Relaxed crystal structures

NdGaN2 (I-42d), relaxed in r2SCAN:
{"group": "I-42d", "cell": {"a": 5.628, "c": 7.122}, "sites": [["Ga", "4a", 0, 0, 0], ["Nd", "4b", 0, 0, 0.5], ["N", "8d", 0.1863, 0.25, 0.125]]}

NdN (F-43m), relaxed in r2SCAN:
{"group": "F-43m", "cell": {"a": 5.505}, "sites": [["Nd", "4a", 0, 0, 0], ["N", "4c", 0.25, 0.25, 0.25]]}

LiCuGa2S4 (I-4), relaxed in r2SCAN:
{"group": "I-4", "cell": {"a": 5.41, "c": 10.469}, "sites": [["Cu", "2a", 0, 0, 0], ["Li", "2c", 0, 0.5, 0.25], ["Ga", "2b", 0, 0, 0.5], ["Ga", "2d", 0, 0.5, 0.75], ["S", "8g", 0.2593, 0.2436, 0.1222]]}

LiCuGaAlS4 (I-4), relaxed in r2SCAN:
{"group": "I-4", "cell": {"a": 5.396, "c": 10.468}, "sites": [["Cu", "2a", 0, 0, 0], ["Li", "2c", 0, 0.5, 0.25], ["Al", "2b", 0, 0, 0.5], ["Ga", "2d", 0, 0.5, 0.75], ["S", "8g", 0.2624, 0.2458, 0.1212]]}

CsGaTe2 (C2/c), relaxed in r2SCAN:
{"group": "C2/c", "cell": {"a": 8.278, "b": 13.304, "c": 6.727, "beta": 114.78}, "sites": [["Cs", "4e", 0, 0.3667, 0.25], ["Ga", "4e", 0, 0.9967, 0.25], ["Te", "8f", 0.1862, 0.1109, 0.1023]]}

Cs2Ga2TeSe3 (P1), relaxed in r2SCAN:
{"group": "P1", "cell": {"a": 7.607, "b": 7.555, "c": 6.346, "alpha": 101.25, "beta": 104.79, "gamma": 116.19}, "sites": [["Cs", "1a", 0.639, 0.361, 0.25], ["Cs", "1a", 0.4174, 0.7019, 0.7163], ["Ga", "1a", 0.0307, 1.0271, 0.2179], ["Ga", "1a", 1.0256, 0.0325, 0.7086], ["Te", "1a", 0.0747, 0.3311, 0.0527], ["Se", "1a", 0.9837, 0.7672, 0.8822], ["Se", "1a", 0.7356, 0.9133, 0.3439], ["Se", "1a", 0.3184, 0.1314, 0.5806]]}

Cs2GaAlSe4 (C2), relaxed in r2SCAN:
{"group": "C2", "cell": {"a": 7.789, "b": 12.74, "c": 6.115, "beta": 113.01}, "sites": [["Cs", "2a", 0, 0.36, 0], ["Cs", "2b", 0, 0.6435, 0.5], ["Ga", "2a", 0, 0.9991, 0], ["Al", "2b", 0, 0.0045, 0.5], ["Se", "4c", 0.1828, 0.1053, 0.8435], ["Se", "4c", 0.8161, 0.8989, 0.6515]]}
